Relaxed structures from a DFT study of Si on Ti's site paired with one Ti vacancy in Ti5Si3 (P63/mcm)

They can include metastable forms and reference structures, such as a clean host or a free molecule. Learned potentials proposed many of the starting structures, and made any amorphous part.

A periodic cell (Si55Ti88), relaxed in r2SCAN:
143
Lattice="0 -12.8936 0 11.1662 -6.4468 0 0 0 15.3351" pbc="T T T"
Ti 3.779 -10.747 0.011
Ti 11.113 -14.978 0.166
Si 5.954 -15.472 1.242
Ti 8.336 -14.585 1.182
Ti 5.521 -12.954 1.191
Si 9.719 -16.809 1.335
Si 2.906 -12.885 1.296
Si 10.19 -12.773 1.287
Ti 0.927 -11.297 1.286
Si 6.102 -10.437 1.309
Si 2.238 -8.982 1.292
Si 9.73 -8.932 1.276
Ti 4.649 -8.087 1.278
Si 6.642 -6.471 1.278
Ti 1.83 -6.44 1.281
Ti 9.314 -6.433 1.28
Ti 4.622 -4.88 1.274
Si 2.239 -3.922 1.277
Ti 0.931 -1.591 1.276
Si 7.757 -12.343 2.102
Ti 7.447 -17.191 2.547
Ti 3.723 -2.154 2.548
Ti 3.734 -10.723 2.551
Ti 11.142 -10.731 2.578
Ti 7.476 -8.611 2.578
Si 8.945 -15.443 3.763
Ti 6.562 -14.455 3.763
Ti 1.862 -12.882 3.842
Si 4.524 -12.892 3.81
Si 1.463 -10.349 3.798
Si 5.174 -8.957 3.839
Ti 10.229 -8.068 3.815
Ti 2.809 -8.045 3.832
Si 0.826 -6.452 3.822
Ti 5.579 -6.44 3.841
Si 8.253 -6.448 3.83
Ti 2.799 -4.831 3.837
Si 5.194 -3.904 3.828
Si 1.455 -2.519 3.83
Ti 10.253 -17.761 3.853
Ti 9.36 -12.908 3.944
Ti 6.492 -11.246 3.967
Si 8.918 -10.355 3.99
Ti 0.006 -8.599 4.988
Ti 7.462 -17.181 5.105
Ti 3.722 -15.032 5.107
Ti 3.725 -10.745 5.116
Ti 7.423 -8.582 5.127
Ti 0.031 -4.312 5.13
Si 9.7 -8.99 6.348
Si 9.728 -16.808 6.374
Si 5.997 -15.404 6.355
Ti 8.392 -14.51 6.379
Si 2.919 -12.891 6.396
Ti 5.585 -12.881 6.396
Si 10.382 -12.912 6.418
Ti 0.943 -11.274 6.387
Si 5.979 -10.354 6.442
Si 2.259 -8.96 6.367
Ti 4.644 -8.038 6.393
Ti 1.88 -6.44 6.389
Si 6.644 -6.434 6.396
Ti 9.318 -6.448 6.393
Ti 4.661 -4.825 6.39
Si 2.277 -3.912 6.404
Ti 0.925 -1.605 6.392
Ti 8.374 -11.298 6.457
Ti 7.452 -17.177 7.659
Ti 3.737 -15.038 7.663
Ti 3.705 -10.733 7.673
Ti 0.017 -8.607 7.66
Ti 7.456 -8.587 7.677
Ti 0.002 -4.294 7.673
Ti 10.239 -17.725 8.944
Si 8.914 -15.415 8.936
Ti 6.522 -14.493 8.93
Si 4.524 -12.886 8.942
Ti 9.312 -12.892 8.948
Si 5.179 -8.968 8.941
Ti 2.79 -8.061 8.941
Ti 10.24 -8.055 8.94
Si 0.808 -6.453 8.942
Ti 5.586 -6.44 8.941
Si 8.255 -6.441 8.943
Ti 2.801 -4.837 8.946
Si 1.462 -2.526 8.938
Ti 1.857 -12.893 8.951
Ti 6.513 -11.276 8.96
Si 1.454 -10.366 8.964
Si 8.905 -10.366 8.957
Si 5.19 -3.913 8.951
Ti 7.459 -17.189 10.218
Ti 3.716 -15.037 10.217
Ti 3.718 -10.741 10.231
Ti 0 -8.597 10.23
Ti 7.445 -8.594 10.219
Ti 0.002 -4.302 10.219
Si 9.713 -16.81 11.519
Si 5.983 -15.425 11.472
Ti 8.372 -14.509 11.497
Si 2.914 -12.893 11.514
Ti 5.582 -12.896 11.492
Si 10.361 -12.902 11.498
Ti 0.931 -11.276 11.53
Ti 8.368 -11.289 11.464
Si 5.979 -10.364 11.504
Si 2.256 -8.969 11.503
Si 9.7 -8.99 11.521
Ti 4.646 -8.049 11.498
Ti 9.312 -6.45 11.496
Ti 1.861 -6.449 11.511
Si 6.639 -6.444 11.486
Ti 4.651 -4.839 11.502
Si 2.264 -3.926 11.489
Ti 0.926 -1.615 11.494
Ti 3.707 -10.738 12.792
Ti 0.004 -8.595 12.807
Ti 7.431 -8.582 12.767
Ti 0.014 -4.314 12.77
Ti 7.437 -4.308 12.774
Ti 3.715 -2.165 12.77
Si 8.899 -15.423 14.03
Ti 6.488 -14.551 14.004
Si 4.519 -12.909 14.014
Ti 9.288 -12.892 14.015
Ti 6.516 -11.297 14.015
Si 8.9 -10.363 13.965
Si 5.183 -8.969 14.04
Ti 5.58 -6.452 14.049
Ti 10.233 -17.724 14.073
Ti 1.846 -12.883 14.063
Si 1.448 -10.341 14.128
Ti 2.794 -8.054 14.071
Ti 10.228 -8.071 14.075
Si 0.798 -6.458 14.076
Si 8.256 -6.458 14.059
Ti 2.782 -4.847 14.052
Si 5.167 -3.941 14.074
Si 1.446 -2.525 14.056
Ti 11.127 -10.738 15.321
Ti 7.465 -8.631 15.324
Ti 7.452 -4.316 15.324
Ti 3.702 -2.152 15.324

A periodic cell (Si55Ti88), relaxed in r2SCAN:
143
Lattice="0 -12.8936 0 11.1662 -6.4468 0 0 0 15.3351" pbc="T T T"
Ti 7.445 -17.174 0.006
Ti 3.722 -15.039 0.008
Ti 3.725 -10.745 0.005
Ti 0.018 -4.287 0.003
Ti 7.439 -8.597 0.077
Si 10.407 -12.906 1.141
Si 9.709 -16.802 1.293
Si 5.988 -15.412 1.304
Ti 8.381 -14.473 1.274
Si 2.908 -12.885 1.292
Ti 5.56 -12.896 1.262
Ti 0.925 -11.275 1.269
Ti 8.414 -11.304 1.259
Si 6.003 -10.397 1.296
Si 2.276 -8.974 1.306
Si 9.73 -8.992 1.264
Ti 4.676 -8.081 1.294
Ti 1.869 -6.447 1.307
Si 6.652 -6.427 1.284
Ti 9.318 -6.434 1.29
Ti 4.654 -4.84 1.284
Si 2.258 -3.918 1.293
Ti 0.928 -1.598 1.288
Ti 11.163 -14.985 2.547
Ti 11.128 -10.786 2.535
Ti 3.77 -10.73 2.561
Si 7.537 -8.682 2.561
Ti 7.456 -4.316 2.564
Ti 3.705 -2.139 2.562
Si 9.261 -12.867 3.656
Ti 10.243 -17.752 3.831
Si 8.93 -15.434 3.827
Ti 6.548 -14.462 3.842
Ti 1.847 -12.897 3.844
Si 4.55 -12.879 3.823
Ti 6.652 -11.364 3.841
Si 1.462 -10.342 3.827
Ti 2.84 -8.052 3.836
Ti 10.158 -8.147 3.812
Si 0.87 -6.442 3.825
Ti 5.574 -6.441 3.833
Ti 2.804 -4.821 3.826
Si 5.192 -3.897 3.825
Si 5.215 -9.015 3.856
Si 8.232 -6.438 3.861
Si 1.407 -2.553 3.852
Ti 7.496 -8.655 5.04
Ti 7.452 -17.158 5.112
Ti 3.711 -15.027 5.104
Ti 11.156 -14.974 5.12
Ti 3.726 -10.758 5.115
Ti 11.05 -10.805 5.089
Si 6.022 -10.382 6.333
Si 6.654 -6.465 6.347
Ti 1.848 -6.444 6.346
Si 2.23 -3.917 6.336
Si 9.712 -16.805 6.385
Si 5.978 -15.413 6.387
Ti 8.373 -14.474 6.387
Si 2.899 -12.891 6.396
Ti 5.552 -12.895 6.402
Ti 0.928 -11.274 6.391
Si 2.268 -8.968 6.374
Si 9.684 -8.987 6.357
Ti 4.677 -8.085 6.37
Ti 9.31 -6.445 6.369
Ti 4.647 -4.844 6.375
Ti 0.906 -1.594 6.393
Ti 8.373 -11.326 6.479
Si 10.399 -12.904 6.56
Ti 3.737 -10.739 7.659
Ti 11.156 -10.711 7.654
Ti 0.011 -8.634 7.671
Ti 7.435 -8.606 7.658
Ti 7.441 -4.304 7.654
Ti 3.705 -2.156 7.659
Ti 10.245 -17.738 8.941
Si 8.901 -15.43 8.94
Ti 6.513 -14.508 8.939
Ti 1.86 -12.894 8.948
Si 4.526 -12.896 8.946
Ti 6.507 -11.274 8.938
Si 5.18 -8.966 8.945
Ti 10.225 -8.068 8.928
Ti 2.788 -8.046 8.945
Si 8.249 -6.452 8.932
Si 0.775 -6.444 8.888
Ti 5.585 -6.447 8.932
Ti 2.777 -4.835 8.932
Si 5.174 -3.924 8.933
Ti 9.284 -12.896 8.994
Si 1.47 -10.37 8.957
Si 8.894 -10.367 8.974
Si 1.45 -2.523 8.956
Ti 11.164 -10.754 10.227
Ti 3.732 -10.742 10.225
Ti 0.002 -8.589 10.226
Ti 7.439 -8.588 10.227
Ti 7.441 -4.308 10.219
Ti 3.72 -2.152 10.221
Si 9.709 -16.819 11.5
Si 5.986 -15.424 11.5
Ti 8.376 -14.514 11.502
Si 2.924 -12.893 11.504
Ti 5.593 -12.893 11.499
Si 10.355 -12.895 11.511
Ti 0.936 -11.283 11.503
Ti 8.372 -11.279 11.514
Si 5.991 -10.36 11.516
Si 2.266 -8.97 11.5
Si 9.706 -8.972 11.507
Ti 4.655 -8.057 11.507
Ti 9.3 -6.45 11.506
Ti 1.855 -6.446 11.498
Si 6.637 -6.448 11.513
Ti 4.648 -4.837 11.498
Si 2.258 -3.921 11.501
Ti 0.929 -1.605 11.502
Ti 3.729 -10.74 12.783
Ti 11.163 -10.748 12.787
Ti 0.004 -8.596 12.777
Ti 7.448 -8.59 12.8
Ti 7.446 -4.303 12.784
Ti 3.723 -2.15 12.781
Si 4.534 -12.895 14.048
Ti 9.29 -12.891 14.035
Si 1.466 -10.373 14.046
Ti 10.24 -17.738 14.068
Si 8.905 -15.422 14.059
Ti 6.515 -14.509 14.064
Ti 1.864 -12.893 14.062
Ti 6.515 -11.273 14.092
Si 8.899 -10.358 14.071
Si 5.191 -8.97 14.067
Ti 2.798 -8.054 14.062
Ti 10.231 -8.065 14.09
Si 0.788 -6.453 14.096
Si 8.247 -6.452 14.079
Ti 5.591 -6.447 14.09
Ti 2.786 -4.838 14.059
Si 5.176 -3.922 14.057
Si 1.463 -2.521 14.051
Ti 0.013 -8.63 15.333

A periodic cell (Si55Ti88), relaxed in r2SCAN:
143
Lattice="0 -12.8936 0 11.1662 -6.4468 0 0 0 15.3351" pbc="T T T"
Ti 7.429 -4.29 0.001
Ti 7.43 -8.599 0.134
Si 10.409 -12.893 1.116
Si 9.696 -16.804 1.275
Si 5.984 -15.397 1.284
Ti 8.378 -14.463 1.282
Si 2.885 -12.893 1.276
Ti 5.529 -12.88 1.253
Ti 0.908 -11.281 1.267
Ti 8.369 -11.346 1.263
Si 5.989 -10.357 1.331
Si 2.258 -8.976 1.286
Si 9.67 -8.988 1.334
Ti 4.637 -8.05 1.261
Ti 1.867 -6.45 1.301
Si 6.646 -6.448 1.314
Ti 9.311 -6.44 1.28
Ti 4.657 -4.823 1.274
Si 2.254 -3.919 1.287
Ti 0.904 -1.619 1.273
Ti 11.158 -14.992 2.539
Ti 11.14 -10.801 2.538
Ti 7.447 -17.176 2.555
Ti 3.712 -15.033 2.55
Ti 3.722 -10.746 2.55
Si 8.882 -10.283 3.694
Ti 10.217 -17.722 3.829
Si 8.925 -15.409 3.822
Ti 6.537 -14.447 3.831
Ti 1.831 -12.898 3.828
Si 4.507 -12.888 3.828
Si 9.212 -12.786 3.799
Ti 6.551 -11.352 3.833
Si 1.442 -10.35 3.822
Si 5.215 -8.998 3.772
Ti 2.819 -8.071 3.826
Ti 10.243 -8.044 3.847
Si 0.868 -6.45 3.826
Ti 5.563 -6.435 3.829
Si 8.221 -6.446 3.81
Ti 2.812 -4.832 3.827
Si 5.191 -3.894 3.824
Si 1.441 -2.554 3.826
Ti 7.451 -8.616 4.972
Ti 7.453 -17.157 5.103
Ti 3.714 -15.034 5.103
Ti 11.157 -14.993 5.117
Ti 11.125 -10.801 5.104
Ti 3.718 -10.738 5.102
Ti 8.383 -11.313 6.349
Si 6.641 -6.455 6.341
Ti 1.861 -6.444 6.349
Si 9.701 -16.802 6.391
Si 5.98 -15.402 6.379
Ti 8.373 -14.467 6.377
Si 2.893 -12.889 6.378
Ti 5.536 -12.886 6.402
Ti 0.916 -11.277 6.384
Si 5.999 -10.372 6.354
Si 2.259 -8.969 6.375
Si 9.683 -8.97 6.365
Ti 4.657 -8.07 6.366
Ti 9.296 -6.439 6.368
Ti 4.651 -4.831 6.377
Si 2.248 -3.917 6.36
Ti 0.909 -1.609 6.385
Si 10.404 -12.896 6.538
Ti 7.43 -8.593 7.636
Ti 3.722 -10.739 7.653
Ti 11.154 -10.708 7.654
Ti 0 -8.623 7.666
Ti 7.431 -4.298 7.651
Ti 3.708 -2.147 7.657
Ti 10.233 -17.733 8.941
Si 8.892 -15.423 8.931
Ti 6.502 -14.507 8.938
Ti 1.854 -12.89 8.938
Si 4.519 -12.891 8.946
Ti 6.5 -11.274 8.925
Si 1.458 -10.367 8.948
Si 8.884 -10.361 8.925
Si 5.176 -8.965 8.935
Ti 10.223 -8.058 8.93
Ti 2.781 -8.048 8.94
Si 0.771 -6.441 8.891
Ti 5.578 -6.444 8.92
Si 8.239 -6.449 8.933
Ti 2.774 -4.832 8.936
Si 5.168 -3.921 8.935
Si 1.447 -2.52 8.949
Ti 9.281 -12.891 8.976
Ti 11.157 -15.035 10.219
Ti 3.72 -10.738 10.217
Ti 11.148 -10.745 10.217
Ti 7.436 -8.591 10.212
Ti 7.434 -4.302 10.214
Ti 3.714 -2.148 10.217
Si 9.7 -16.816 11.496
Si 5.977 -15.423 11.499
Ti 8.365 -14.51 11.496
Si 2.914 -12.888 11.496
Ti 5.583 -12.891 11.494
Si 10.342 -12.89 11.495
Ti 0.926 -11.28 11.495
Ti 8.365 -11.272 11.5
Si 5.983 -10.358 11.495
Si 2.255 -8.967 11.495
Si 9.692 -8.966 11.499
Ti 4.645 -8.057 11.502
Ti 1.843 -6.443 11.495
Si 6.627 -6.45 11.494
Ti 9.288 -6.446 11.505
Ti 4.638 -4.837 11.492
Si 2.246 -3.918 11.495
Ti 0.919 -1.602 11.495
Ti 11.157 -15.035 12.771
Ti 3.722 -10.735 12.775
Ti 11.147 -10.745 12.775
Ti 7.435 -8.589 12.792
Ti 7.438 -4.306 12.779
Ti 3.711 -2.148 12.773
Si 4.517 -12.892 14.039
Ti 9.28 -12.888 14.015
Si 1.454 -10.37 14.04
Si 5.169 -3.917 14.046
Si 1.45 -2.521 14.041
Ti 10.228 -17.737 14.055
Si 8.893 -15.421 14.058
Ti 6.505 -14.499 14.057
Ti 1.849 -12.892 14.051
Ti 6.493 -11.271 14.063
Si 8.874 -10.357 14.07
Si 5.182 -8.959 14.07
Ti 2.783 -8.051 14.052
Ti 10.225 -8.062 14.067
Si 8.237 -6.46 14.083
Si 0.773 -6.444 14.099
Ti 5.58 -6.439 14.066
Ti 2.779 -4.838 14.051
Ti 3.719 -10.745 15.332
Ti 11.154 -10.707 15.327
Ti -0.001 -8.627 15.325
Ti 3.712 -2.146 15.332

A periodic cell (Si55Ti88), relaxed in r2SCAN:
143
Lattice="0 -12.8936 0 11.1662 -6.4468 0 0 0 15.3351" pbc="T T T"
Ti 3.749 -10.753 0.009
Ti 11.093 -10.75 0.008
Ti 7.441 -4.304 0.01
Ti 3.718 -2.159 0.009
Ti 11.145 -15.025 0.14
Si 9.696 -16.77 1.341
Si 5.973 -15.439 1.284
Ti 8.325 -14.437 1.279
Si 2.938 -12.896 1.288
Ti 5.638 -12.901 1.281
Si 8.412 -11.408 1.28
Ti 0.923 -11.304 1.283
Si 5.998 -10.352 1.293
Si 2.242 -8.997 1.302
Si 9.729 -8.915 1.283
Ti 4.642 -8.077 1.283
Si 6.639 -6.468 1.291
Ti 1.87 -6.446 1.265
Ti 9.3 -6.416 1.286
Ti 4.626 -4.858 1.284
Si 2.224 -3.921 1.288
Ti 0.936 -1.594 1.283
Si 10.414 -12.952 1.417
Ti 3.729 -10.748 2.557
Ti 11.094 -10.737 2.574
Ti 7.478 -8.629 2.573
Ti 7.435 -4.295 2.562
Ti 3.718 -2.161 2.562
Si 8.907 -15.42 3.779
Ti 1.867 -12.894 3.839
Si 4.539 -12.905 3.828
Ti 9.239 -12.865 3.847
Ti 6.544 -11.299 3.831
Si 1.453 -10.36 3.799
Si 5.177 -8.987 3.837
Ti 2.793 -8.055 3.832
Ti 10.229 -8.05 3.81
Si 0.766 -6.47 3.778
Ti 5.566 -6.465 3.846
Si 8.236 -6.449 3.826
Ti 2.765 -4.853 3.84
Si 5.158 -3.948 3.837
Si 1.447 -2.534 3.824
Ti 10.228 -17.745 3.851
Ti 6.492 -14.558 3.859
Si 8.92 -10.324 4.001
Ti 11.149 -15.052 4.977
Ti 3.715 -10.761 5.111
Ti 7.409 -8.579 5.122
Ti 0.021 -4.326 5.121
Ti 7.436 -4.299 5.115
Ti 3.711 -2.158 5.115
Si 9.687 -9.001 6.347
Si 9.714 -16.818 6.377
Si 5.975 -15.428 6.407
Ti 8.366 -14.527 6.383
Si 2.907 -12.904 6.401
Ti 5.577 -12.902 6.39
Si 10.348 -12.922 6.376
Ti 0.929 -11.287 6.381
Ti 8.36 -11.306 6.435
Si 5.973 -10.374 6.39
Si 2.239 -8.976 6.364
Ti 4.634 -8.059 6.393
Ti 1.845 -6.453 6.38
Ti 9.3 -6.457 6.395
Si 6.628 -6.448 6.408
Ti 4.64 -4.845 6.397
Si 2.257 -3.929 6.407
Ti 0.915 -1.62 6.395
Ti 11.16 -15.053 7.655
Ti 11.149 -10.76 7.672
Ti 3.704 -10.745 7.668
Ti 7.439 -8.607 7.677
Ti 7.445 -4.301 7.672
Ti 3.711 -2.157 7.674
Ti 10.226 -17.735 8.945
Si 4.513 -12.898 8.948
Ti 9.302 -12.905 8.947
Ti 2.777 -8.073 8.942
Si 0.797 -6.462 8.948
Si 8.902 -15.425 8.952
Ti 6.509 -14.505 8.953
Ti 1.845 -12.904 8.955
Ti 6.498 -11.287 8.952
Si 1.443 -10.374 8.953
Si 8.889 -10.384 8.954
Si 5.168 -8.977 8.951
Ti 10.223 -8.075 8.952
Ti 5.575 -6.451 8.953
Si 8.243 -6.456 8.952
Ti 2.787 -4.848 8.953
Si 5.176 -3.925 8.951
Si 1.445 -2.541 8.952
Ti 11.159 -15.051 10.235
Ti 11.15 -10.759 10.231
Ti 3.707 -10.75 10.233
Ti 7.439 -8.606 10.229
Ti 7.442 -4.302 10.23
Ti 3.711 -2.156 10.23
Si 9.705 -16.821 11.512
Si 5.977 -15.426 11.501
Ti 8.368 -14.52 11.522
Si 2.903 -12.903 11.512
Ti 5.569 -12.901 11.509
Si 10.351 -12.912 11.522
Ti 0.923 -11.286 11.527
Ti 8.358 -11.303 11.473
Si 5.971 -10.374 11.517
Si 2.249 -8.98 11.514
Ti 4.641 -8.058 11.506
Ti 1.848 -6.457 11.518
Ti 9.302 -6.46 11.507
Si 6.632 -6.446 11.5
Ti 4.645 -4.841 11.509
Si 2.257 -3.932 11.499
Ti 0.917 -1.626 11.511
Si 9.689 -9.004 11.555
Ti 11.154 -15.055 12.811
Ti 3.708 -10.755 12.796
Ti 7.414 -8.581 12.782
Ti 0.018 -4.326 12.793
Ti 7.441 -4.299 12.794
Ti 3.71 -2.161 12.79
Si 8.915 -10.329 13.913
Ti 6.49 -14.549 14.045
Ti 10.221 -17.718 14.081
Si 8.898 -15.404 14.093
Ti 1.857 -12.896 14.07
Si 4.533 -12.906 14.068
Ti 9.277 -12.87 14.098
Ti 6.539 -11.301 14.073
Si 1.445 -10.361 14.106
Si 5.181 -8.984 14.056
Ti 2.786 -8.069 14.079
Ti 10.231 -8.058 14.097
Si 0.789 -6.469 14.082
Ti 5.572 -6.461 14.064
Si 8.243 -6.451 14.072
Ti 2.776 -4.854 14.063
Si 5.165 -3.942 14.07
Si 1.447 -2.54 14.086
Ti 7.474 -8.627 15.331
